Relaxed structures: amorphous Si64B20Ge16 oxide

A learned potential made each cell by melting and quenching, and DFT then relaxed it at 0 K.

A cell of the glass, with its volume free (B6Ge6O65Si22), relaxed in r2SCAN+rVV10:
99
Lattice="11.5443 0 0 0 11.5443 0 0 0 11.5443" pbc="T T T"
Si 4.373 1.345 0.019
O 2.773 1.574 0.053
O 11.408 7.207 0.058
Si 6.041 7.845 0.122
O 5.089 2.759 0.329
Ge 1.096 1.592 0.49
O 6.099 9.426 0.578
Ge 3.152 8.222 0.677
O 0.59 11.486 0.677
O 6.63 4.468 0.819
O 4.979 0.295 1.087
O 10.282 9.567 1.106
O 6.528 7.005 1.423
O 3.579 9.698 1.449
Si 5.085 10.292 1.537
O 2.367 4.688 1.562
Si 11.122 10.819 1.719
B 3.228 5.724 1.816
O 2.702 7.001 1.835
Si 6.126 5.524 1.941
O 0.835 2.401 2.026
O 4.526 5.447 2.095
O 10.055 0.347 2.34
Ge 1.518 3.818 2.786
O 0.397 10.092 2.912
O 7.508 0.448 2.988
O 5.485 10.269 3.118
O 10.768 7.472 3.155
O 0.231 4.892 3.331
O 6.779 5.226 3.38
O 9.133 5.419 3.448
Si 8.992 11.535 3.528
O 4.535 1.266 3.75
Si 10.626 5.96 3.779
Ge 10.834 9.087 3.838
Ge 5.976 0.224 3.867
O 2.803 3.368 3.922
O 9.261 9.933 3.868
B 7.932 5.297 4.104
Si 3.469 2.09 4.692
O 9.226 0.827 4.917
O 2.15 1.303 5.264
O 0.112 9.169 5.346
O 10.753 6.191 5.373
O 6.55 0.128 5.532
O 7.85 5.256 5.474
O 4.353 2.428 6.026
O 7.369 2.772 5.959
Ge 7.924 1.127 6.066
B 0.306 5.852 6.093
O 0.555 4.538 6.342
O 1.154 6.815 6.525
Si 7.621 4.206 6.673
Si 1.649 1.116 6.81
Si 0.309 9.89 6.759
O 0.58 11.469 6.786
O 1.619 9.211 7.45
Si 4.361 1.766 7.513
O 10.488 9.578 7.548
O 8.652 0.945 7.63
O 0.919 2.361 7.562
O 8.924 4.136 7.624
O 6.37 4.615 7.636
O 3.021 0.864 7.662
Si 0.843 3.951 7.823
Si 1.638 7.646 7.801
O 5.692 0.902 7.945
O 3.058 7.08 8.325
O 2.219 4.549 8.416
O 4.432 3.017 8.521
O 11.196 4.464 8.803
O 8.907 7.76 8.758
Si 9.633 9.207 8.837
Si 5.483 4.171 8.913
O 0.59 7.369 9.026
O 8.441 10.275 9.02
Si 8.521 0.334 9.125
Si 9.601 4.303 9.079
Si 3.009 5.712 9.223
B 5.88 0.792 9.315
O 4.535 5.33 9.513
O 7.132 0.765 9.85
O 8.856 5.478 9.9
O 9.849 0.696 10.019
O 9.465 2.975 9.982
O 4.766 0.771 10.099
O 6.435 3.698 10.136
Si 8.343 6.992 10.077
O 10.584 9.247 10.147
B 10.323 1.955 10.297
O 6.769 7.295 10.312
O 2.143 6.004 10.585
Si 1.098 7.259 10.567
O 0.021 2.245 10.817
O 1.931 8.583 11.038
O 4.486 7.544 11.329
O 8.92 7.663 11.445
B 6.056 3.627 11.463
Si 10.326 8.434 11.528

A cell of the glass, with its volume free (B8Ge5O66Si22), relaxed in r2SCAN+rVV10:
101
Lattice="11.645 0 0 0 11.645 0 0 0 11.645" pbc="T T T"
B 11.228 4.009 0.002
Si 10.287 1.624 0.126
O 7.616 3.306 0.073
O 3.493 3.698 0.095
O 0.893 3.743 0.22
O 11.488 7.337 0.204
O 6.041 8.097 0.193
Ge 6.329 11.285 0.348
B 6.439 3.907 0.426
O 10.322 3.168 0.565
Si 1.316 7.069 0.876
O 2.055 8.462 1.239
O 7.803 10.869 1.162
O 10.771 0.647 1.326
Si 11.337 10.77 1.268
O 4.961 10.974 1.373
O 5.706 3.427 1.475
Si 4.131 3.846 1.572
Si 6.597 7.643 1.648
O 10.138 9.795 1.772
O 6.744 6.021 1.896
O 4.116 5.383 2.102
O 7.921 8.42 2.09
Si 8.58 9.889 2.181
O 1.152 6.221 2.27
O 0.955 10.585 2.269
Si 1.947 9.345 2.611
O 3.453 2.925 2.714
O 5.336 7.708 2.749
Si 5.372 6.065 2.853
Si 4.664 10.841 2.971
O 3.386 9.86 3.127
O 4.236 0.607 3.587
O 1.268 8.361 3.726
O 6.036 10.413 3.731
O 8.41 10.497 3.685
Si 1.373 6.73 3.801
Si 4.13 2.147 3.966
B 7.222 10.916 4.236
O 5.611 2.753 4.264
O 5.667 5.4 4.296
O 2.902 6.374 4.35
O 7.937 4.024 4.649
O 0.308 5.971 4.75
Si 6.341 4.051 4.897
O 7.239 0.184 5.247
O 3.233 2.286 5.295
B 9.005 3.52 5.359
O 10.065 4.342 5.624
O 9.006 2.208 5.78
Si 11.078 5.523 6.046
Ge 3.172 6.549 6.065
Si 8.087 0.995 6.372
O 6.098 4.045 6.493
O 1.879 7.686 6.456
O 10.312 6.844 6.605
Si 3.102 1.949 6.868
O 2.952 5.014 6.86
O 4.589 7.217 6.872
O 2.841 0.378 7.088
O 9.022 11.628 7.204
O 0.361 4.983 7.269
O 6.991 1.669 7.358
O 1.827 2.761 7.437
O 9.467 9.3 7.414
Si 5.971 2.891 7.628
O 4.454 2.346 7.671
Si 1.763 4.343 7.748
Ge 10.492 7.971 7.915
Si 1.926 8.423 7.902
O 2.619 9.867 7.851
B 9.597 10.596 7.88
B 2.266 11.173 7.976
O 0.405 8.634 8.362
Si 4.432 7.196 8.518
O 2.855 7.472 8.841
O 1.415 11.634 8.949
O 6.388 3.607 9.014
O 10.292 10.793 9.038
O 4.877 5.76 9.093
O 5.291 8.346 9.229
O 2.02 4.535 9.321
O 10.196 7.085 9.377
O 7.494 6.012 9.514
Si 6.202 5.056 9.697
Ge 11.64 11.427 9.915
O 7.804 8.325 9.982
B 8.095 7.001 10.258
Si 6.308 8.801 10.384
O 11.246 1.392 10.475
O 6.169 10.396 10.511
O 10.855 5.036 10.834
Si 10.41 6.578 10.907
Ge 2.176 4.578 11.03
O 8.771 1.274 11.323
O 5.919 4.879 11.271
O 8.861 6.717 11.383
O 0.147 10.451 11.369
O 6.408 1.304 11.524
B 7.616 1.961 11.52
O 2.234 6.258 11.473

A cell of the glass, with its volume free (B6Ge6O65Si22), relaxed in r2SCAN+rVV10:
99
Lattice="11.1803 0 0 0 11.1803 0 0 0 11.1803" pbc="T T T"
O 3.377 11.078 0.146
O 7.99 3.247 0.25
O 6.01 8.094 0.213
O 0.135 9.565 0.21
B 7.337 7.699 0.264
O 3.403 6.712 0.525
O 2.454 4.259 0.685
O 7.805 6.678 1.022
Ge 4.675 7.649 1.241
Si 2.374 5.727 1.327
O 0.874 6.343 1.333
Si 3.375 10.591 1.695
Si 7.767 3.059 1.841
Si 0.324 9.937 1.791
O 3.894 9.071 1.859
O 1.791 10.601 2.153
O 10.26 10.897 2.154
O 8.967 2.084 2.34
O 6.348 2.339 2.257
O 4.46 0.377 2.448
O 7.182 11.052 2.387
O 7.912 4.521 2.537
Si 8.239 6.106 2.46
O 5.4 6.705 2.516
Si 0.097 6.945 2.639
O 0.132 8.555 2.594
O 9.803 6.348 2.708
Ge 8.823 0.406 2.798
Si 5.946 0.864 2.893
O 2.846 5.615 2.874
B 6.159 7.322 3.488
O 7.469 6.975 3.611
B 2.316 6.418 3.851
O 0.949 6.524 3.964
O 5.593 8.295 4.254
O 8.89 0.256 4.537
O 5.953 0.909 4.506
O 3.137 7.154 4.617
O 3.457 9.753 4.936
O 8.487 2.811 5.03
Si 4.185 8.283 5.047
B 8.451 4.157 5.207
O 10.86 1.882 5.26
O 7.181 4.699 5.269
O 9.607 4.91 5.389
Si 9.311 1.498 5.469
O 4.254 4.018 5.523
B 6.141 0.961 5.855
O 1.415 0.184 6.032
O 1.884 2.881 6.132
Ge 5.898 3.891 6.151
Si 2.782 10.527 6.21
Si 0.83 1.676 6.359
O 6.207 2.195 6.5
O 3.844 0.524 6.618
O 4.597 7.862 6.556
O 6.338 11 6.626
Si 3.121 3.759 6.676
Si 9.906 5.844 6.698
O 10.774 7.26 6.66
O 9.006 1.087 7.006
O 8.428 6.258 7.175
O 2.585 9.32 7.288
O 2.689 5.148 7.376
O 5.833 4.932 7.586
O 3.833 2.881 7.835
O 0.149 1.765 7.855
O 10.639 4.94 7.851
Si 3.846 8.448 7.862
Si 3.972 1.308 8.042
Ge 10.547 8.221 8.15
O 8.957 8.885 8.065
Ge 7.116 5.914 8.235
Si 5.939 10.719 8.196
Si 9.785 1.485 8.377
O 4.807 9.577 8.483
O 0.411 9.545 8.648
O 6.678 7.544 8.693
O 5.349 0.931 8.787
O 3.388 7.227 8.83
O 2.747 0.664 8.868
Si 2.834 5.694 8.907
O 8.997 2.741 9.015
Si 7.746 8.732 9.116
O 7.144 10.223 9.108
Si 10.958 5.515 9.362
O 9.784 0.303 9.495
O 10.441 7.045 9.451
O 7.704 5.028 9.609
O 1.368 5.586 9.591
O 3.68 4.66 9.842
Ge 0.036 10.62 10.008
Si 8.711 3.879 10.135
Si 2.567 0.978 10.442
O 10.169 4.58 10.431
O 0.973 0.806 10.641
O 3.186 2.446 10.648
O 8.209 8.367 10.629
B 3.114 3.8 10.767

A cell of the glass, with its volume free (B8Ge5O66Si22), relaxed in r2SCAN+rVV10:
101
Lattice="11.2462 0 0 0 11.2462 0 0 0 11.2462" pbc="T T T"
Si 4.615 10.914 0.003
Si 5.06 2.737 0.08
O 5.151 1.154 0.335
O 10.481 0.323 0.411
B 7.74 2.924 0.369
O 0.276 6.745 0.371
O 8.976 7.656 0.447
O 8.236 10.259 0.437
O 8.154 1.629 0.483
O 11.025 4.156 0.493
Si 0.968 5.277 0.577
O 5.552 6.061 0.678
O 8.452 3.913 0.98
O 1.144 9.911 1.095
Si 8.24 8.861 1.251
O 4.663 3.618 1.388
O 4.475 10.104 1.391
O 6.666 8.637 1.567
Si 9.926 3.95 1.677
Si 5.166 5.064 1.916
O 2.656 7.906 2.005
O 1.423 5.291 2.155
Ge 1.258 8.827 2.443
Si 5.495 9.374 2.393
O 10.268 2.573 2.485
O 9.968 5.186 2.75
O 3.979 5.771 2.728
O 8.884 9.036 2.739
O 6.262 4.736 3.079
Si 3.58 7.259 3.145
O 0.068 7.693 3.071
O 9.374 0.225 3.316
Ge 0.228 5.953 3.278
O 4.87 8.222 3.321
O 5.879 10.591 3.444
Si 9.706 1.738 3.741
O 1.481 10.032 3.67
Si 9.067 10.03 3.985
O 8.324 2.468 4.25
O 5.217 2.64 4.346
Si 5.873 4.155 4.549
O 2.767 7.264 4.526
O 3.039 0.697 4.636
B 6.478 10.694 4.634
O 0.56 5.45 4.895
O 7.702 10.242 4.926
O 10.681 1.686 5.044
O 10.19 9.494 4.981
B 8.348 3.494 5.181
Ge 2.168 10.489 5.171
Ge 4.377 1.513 5.321
O 4.885 5.08 5.37
O 7.191 4.127 5.465
O 5.738 0.13 5.712
O 3.457 9.46 5.806
O 9.474 3.841 5.851
Si 2.99 7.897 6.038
B 3.92 5.621 6.142
Si 10.56 2.714 6.317
Si 1.142 4.944 6.326
O 2.762 4.943 6.334
O 0.905 10.651 6.359
O 0.749 3.372 6.541
Si 10.72 9.841 6.484
O 4.13 6.9 6.644
O 1.585 7.833 6.725
O 3.871 2.129 6.864
O 9.622 10.847 7.083
Si 6.157 11.169 7.395
O 7.446 0.849 7.536
O 10.605 8.597 7.464
O 0.483 5.672 7.589
O 9.899 2.059 7.651
O 6.212 9.604 7.805
B 3.766 1.246 7.926
Si 9.026 0.745 7.994
Ge 0.418 7.353 8.119
O 4.896 0.517 8.207
O 2.596 1.031 8.559
O 3.785 8.827 8.73
Si 5.388 8.972 9.093
O 10.34 6.902 9.333
O 1.661 7.813 9.359
B 2.281 0.238 9.644
O 8.959 0.428 9.553
O 5.91 7.504 9.606
B 2.955 8.07 9.576
O 4.292 5.303 9.763
O 0.997 11.105 9.839
O 3.83 3.091 10.303
B 3.383 4.416 10.301
O 5.599 10.066 10.281
Si 4.892 6.609 10.533
O 10.686 9.146 10.585
O 3.187 11.067 10.559
O 3.592 7.577 10.726
Si 10.361 7.563 10.776
O 6.569 3.224 10.946
O 2.203 4.823 10.865
Si 0.247 10.419 11.114
Si 8.946 0.357 11.163

A cell of the glass, with its volume free (B6Ge6O65Si22), relaxed in r2SCAN+rVV10:
99
Lattice="11.5686 0 0 0 11.5686 0 0 0 11.5686" pbc="T T T"
Si 5.744 3.793 0.089
O 5.652 5.41 0.123
O 5.381 8.018 0.115
O 0.455 9.282 0.221
Si 6.42 6.815 0.329
O 3.15 9.488 0.344
O 1.605 0.078 0.418
O 7.264 3.322 0.376
O 9.267 5.024 0.406
O 10.082 7.49 0.501
Si 10.439 9.066 0.46
Si 1.129 1.482 1.059
O 4.775 3.205 1.228
Si 8.537 3.831 1.223
O 9.532 2.584 1.47
O 2.387 2.289 1.652
O 7.091 6.891 1.792
O 10.034 9.642 1.917
O 0.058 1.243 2.26
Si 3.786 2.649 2.359
O 8.044 4.317 2.684
Si 10.469 2.255 2.754
O 4.417 1.325 3.056
B 10.051 8.885 3.063
Si 7.556 7.457 3.219
O 11.134 3.622 3.323
O 9.09 7.957 3.31
O 3.622 3.786 3.525
O 6.573 8.691 3.527
O 11.09 9.037 3.92
O 9.581 1.64 3.958
Si 8.11 4.801 4.223
O 6.118 11.222 4.22
O 7.44 6.267 4.312
B 10.896 4.386 4.437
Si 4.901 0.689 4.459
O 9.656 4.898 4.71
B 3.527 3.795 4.865
Ge 6.527 9.694 4.933
O 7.279 3.787 5.145
O 0.376 4.677 5.241
O 1.191 10.537 5.248
O 3.751 11.403 5.161
Si 0.271 9.201 5.315
O 5.369 1.905 5.432
Si 9.362 1.41 5.539
O 2.668 3.039 5.697
O 1.207 7.945 5.696
O 10.055 0.041 5.941
O 7.799 1.338 5.901
O 4.36 4.36 5.854
O 8.014 9.802 5.937
Si 6.74 2.555 6.013
O 5.745 8.788 6.264
Ge 2.503 11.042 6.274
O 10.029 2.566 6.438
B 0.833 4.748 6.519
O 10.804 9.303 6.578
B 3.633 3.444 6.656
O 1.781 5.702 6.838
Si 1.03 7.116 7.083
Si 10.433 10.726 7.217
O 2.168 0.852 7.289
O 11.012 6.79 7.257
Ge 7.217 8.943 7.295
O 3.079 9.828 7.378
O 6.584 2.975 7.574
O 0.347 4.051 7.588
O 9.044 4.88 7.646
Ge 10.248 3.622 7.797
O 8.146 7.559 7.801
O 3.839 2.966 7.894
O 0.177 11.33 7.91
B 1.082 0.768 8.102
Ge 9.512 6.518 8.079
O 1.619 7.901 8.366
O 9.327 10.621 8.396
Ge 5.325 2.465 8.673
Si 2.615 9.118 8.747
O 6.629 9.814 8.669
O 5.5 0.728 8.862
O 0.901 1.658 9.1
O 10.188 2.96 9.416
O 3.914 8.584 9.564
Si 6.289 11.083 9.614
O 9.982 6.401 9.749
O 1.869 10.169 9.761
Si 9.229 11.051 9.978
Si 11.223 1.908 10.109
O 7.72 0.033 10.208
O 5.31 3.238 10.208
O 10.345 0.571 10.38
O 5.326 10.502 10.783
O 7.698 6.896 10.895
O 9.535 9.747 10.875
Si 4.46 9.14 11
Si 9.239 6.435 11.181
Si 1.753 10.157 11.393
O 0.37 2.365 11.484

A cell of the glass, with its volume free (B8Ge5O66Si22), relaxed in r2SCAN+rVV10:
101
Lattice="11.4093 0 0 0 11.4093 0 0 0 11.4093" pbc="T T T"
O 10.269 10.734 0.066
Ge 3.001 2.063 0.305
O 9.957 5.401 0.252
O 3.605 9.531 0.342
O 1.258 1.973 0.438
O 0.789 6.614 0.384
Si 8.73 11.027 0.47
Ge 5.91 6.47 0.914
O 5.291 4.88 1.233
O 7.6 6.141 1.165
O 8.576 0.996 1.291
O 8.732 3.572 1.418
Si 3.926 4.049 1.438
Si 8.886 5.183 1.441
O 8.282 9.788 1.435
B 0.663 1.328 1.492
O 1.09 8.921 1.527
Si 4.398 9.209 1.723
O 3.998 2.414 1.771
Si 0.564 7.416 1.779
O 4.993 7.683 1.812
O 5.622 10.259 1.885
O 10.897 1.824 1.959
O 1.403 0.313 2.068
Si 9.321 2.202 2.058
O 10.446 7.601 2.284
O 3.092 4.789 2.603
Ge 7.128 10.003 2.711
Ge 1.662 10.12 2.656
O 9.354 5.64 2.95
O 3.329 9.609 2.884
O 1.287 6.599 2.987
B 9.786 6.901 3.267
O 9.008 2.396 3.617
O 7.567 11.404 3.649
Si 2.512 5.81 3.697
O 6.997 8.661 3.839
O 3.574 6.937 4.18
O 0.855 10.009 4.201
O 9.57 7.47 4.495
B 7.292 0.126 4.99
O 2.121 5.01 5.071
B 1.321 9.08 5.106
Si 8.802 2.4 5.186
Si 6.539 8.934 5.382
O 0.516 8.062 5.5
O 2.617 9.088 5.507
O 7.684 1.273 5.605
Si 3.603 7.809 5.557
O 5.054 8.443 5.699
O 6.652 10.536 5.675
O 8.333 3.829 5.823
Si 10.347 7.963 5.817
O 10.209 2.055 5.936
O 7.445 8.103 6.437
O 9.866 9.39 6.508
Si 2.641 5.24 6.609
O 3.143 6.788 6.744
O 3.946 4.296 6.943
O 10.249 6.856 6.958
Si 8.181 3.966 7.451
Si 10.135 1.908 7.557
O 1.445 4.859 7.638
O 0.732 9.892 7.644
O 6.702 4.561 7.667
O 10.193 0.327 7.841
Si 10.525 10.163 7.771
O 4.072 1.278 8.038
O 8.682 2.51 8.028
Si 7.228 8.205 8.047
O 1.823 0.728 8.126
O 9.195 4.95 8.237
O 11.304 2.75 8.272
Ge 5.083 4.358 8.272
B 2.793 1.649 8.36
Si 9.66 6.478 8.394
O 5.811 7.505 8.419
O 7.282 9.769 8.423
B 5.241 1.667 8.643
O 6.304 0.826 8.687
Si 1.629 10.667 8.748
Si 1.064 3.744 8.768
O 8.4 7.401 8.789
O 2.437 2.848 8.934
O 5.325 2.909 9.209
O 3.034 10.033 9.215
O 10.15 9.693 9.302
O 4.718 5.626 9.405
Si 6.742 10.887 9.443
O 10.787 6.653 9.528
B 5.457 6.776 9.516
O 0.619 4.475 10.142
O 0.734 10.75 10.113
O 5.45 10.296 10.189
B 10.844 10.364 10.299
Si 3.903 10.506 10.506
O 7.867 11.191 10.541
O 5.859 7.209 10.743
O 3.595 0.688 10.804
Si 11.261 5.754 10.786
O 3.199 3.817 11.38
